Relaxed structures from a DFT study of the aqueous equilibrium [WOCl(OH)2(H2O)2] + Cl⁻ + H⁺ ⇌ [WOCl2(OH)(H2O)2] + H2O

They can include metastable forms and fragments. Learned potentials proposed many of the starting structures.

A dissolved species (2 Cl, 5 H, 4 O and 1 W atoms, doublet), relaxed in B3LYP-D4 in a continuum of water:
12
pbc="F F F"
W 0.83 0.261 -0.076
Cl 0.276 0.736 2.204
Cl 0.709 -0.726 -2.255
O 1.976 -1.195 0.482
O 1.919 1.539 -0.389
O -0.952 -1.246 0.238
O -0.911 1.469 -0.634
H 2.196 -1.254 1.426
H -1.453 -1.535 -0.544
H -1.614 -1.057 0.924
H -1.543 1.757 0.048
H -1.434 1.251 -1.425

A dissolved species (2 Cl, 3 H, 3 O and 1 W atoms, doublet), relaxed in B3LYP-D4 in a continuum of water:
9
pbc="F F F"
W 0.191 0.294 0.362
Cl 0.085 -1.594 1.795
Cl -0.754 1.545 -1.42
O 0.422 -1.187 -1.142
O -1.037 1.161 1.57
O 1.721 0.98 0.632
H 0.261 -1.054 -2.094
H 0.554 -2.137 -0.974
H -1.443 1.992 1.271

A dissolved species (2 Cl, 5 H, 4 O and 1 W atoms, doublet), relaxed in B3LYP-D4 in a continuum of water:
12
pbc="F F F"
W 0.808 0.011 -0.488
Cl 1.488 -2.147 -1.185
Cl 2.014 -0.13 1.613
O 1.941 0.949 -1.358
O -0.769 -0.078 -1.627
O -0.716 -1.115 0.903
O -0.231 1.702 0.356
H -0.198 1.873 1.314
H -1.149 1.854 0.065
H -0.625 -1.079 1.87
H -0.908 -0.871 -2.169
H -1.656 -0.969 0.707

A dissolved species with 12 outer waters (2 Cl, 29 H, 16 O and 1 W atoms, doublet), relaxed in B3LYP-D4 in a continuum of water:
48
pbc="F F F"
W 0.871 1.446 -1.862
Cl 2.494 0.321 -3.232
Cl 2.602 2.443 -0.447
O 0.646 2.825 -2.86
O -0.513 0.213 -2.469
O 1.287 -0.293 -0.406
O -0.506 1.946 -0.375
H -0.219 2.278 0.534
H -1.335 1.375 -0.231
H 1.858 -0.158 0.398
H -0.285 -0.565 -3.041
H 0.474 -0.78 -0.094
O -3.185 0.583 -2.604
H -3.566 -0.205 -3.019
H -2.201 0.448 -2.644
O -0.928 -1.619 0.325
H -0.974 -2.002 1.214
H -1.634 -0.923 0.287
O -4.139 1.698 1.91
H -4.337 1.133 2.672
H -3.552 2.415 2.263
O 2.814 -0.236 1.808
H 3.284 -1.108 1.717
H 3.499 0.449 1.828
O -0.02 -3.495 -1.583
H -0.448 -2.878 -0.95
H 0.938 -3.361 -1.421
O 0.452 0.246 3.111
H -0.192 -0.314 2.65
H 1.32 0.009 2.708
O 0.028 2.685 2.071
H 0.209 1.81 2.516
H 0.828 3.22 2.192
O -2.609 0.479 0.047
H -3.058 0.489 -0.833
H -3.217 0.89 0.716
O 2.632 -2.628 -1.135
H 2.241 -1.729 -1.037
H 3.187 -2.587 -1.929
O 3.939 -2.638 1.293
H 3.513 -2.749 0.408
H 3.595 -3.366 1.834
O -2.453 3.69 2.714
H -1.533 3.371 2.55
H -2.485 3.895 3.661
O -0.085 -2.046 -3.909
H 0.83 -2.037 -4.231
H -0.069 -2.64 -3.114

A dissolved species with 12 outer waters (2 Cl, 29 H, 16 O and 1 W atoms, doublet), relaxed in B3LYP-D4 in a continuum of water:
48
pbc="F F F"
W 1.92 -0.024 -0.588
Cl 2.936 -2.037 -1.465
Cl 3.577 0.182 1.174
O 2.638 1.055 -1.719
O 0.211 -0.451 -1.454
O 0.998 -1.375 0.961
O 0.782 1.407 0.417
H 1.184 2.156 0.938
H -0.173 1.239 0.706
H 1.516 -1.864 1.645
H -0.075 -1.384 -1.486
H 0.289 -1.984 0.6
O -0.845 -2.787 -0.29
H -1.722 -2.378 -0.116
H -0.87 -3.738 -0.03
O -0.367 -5.398 0.391
H -0.665 -5.677 1.27
H 0.59 -5.169 0.505
O -3.014 -1.098 0.035
H -3.775 -1.349 0.58
H -2.556 -0.381 0.539
O -2.7 3.061 -0.304
H -3.134 3.846 0.063
H -1.952 3.39 -0.877
O -3.687 0.933 -1.874
H -3.536 0.169 -1.278
H -3.494 1.714 -1.313
O -1.183 1.178 -3.134
H -2.099 1.063 -2.789
H -0.645 0.583 -2.558
O 2.261 -4.597 0.6
H 2.34 -4.077 1.429
H 2.393 -3.929 -0.097
O -0.74 3.669 -2.04
H 0.2 3.749 -1.758
H -0.811 2.791 -2.49
O 1.973 3.879 -1.326
H 2.276 2.98 -1.558
H 2.001 3.885 -0.348
O 2.391 -2.839 2.785
H 3.258 -2.475 3.026
H 1.945 -3.022 3.627
O 1.898 3.533 1.525
H 2.714 3.394 2.033
H 1.341 4.101 2.08
O -1.685 1.054 1.147
H -2.122 1.838 0.714
H -1.784 1.185 2.103
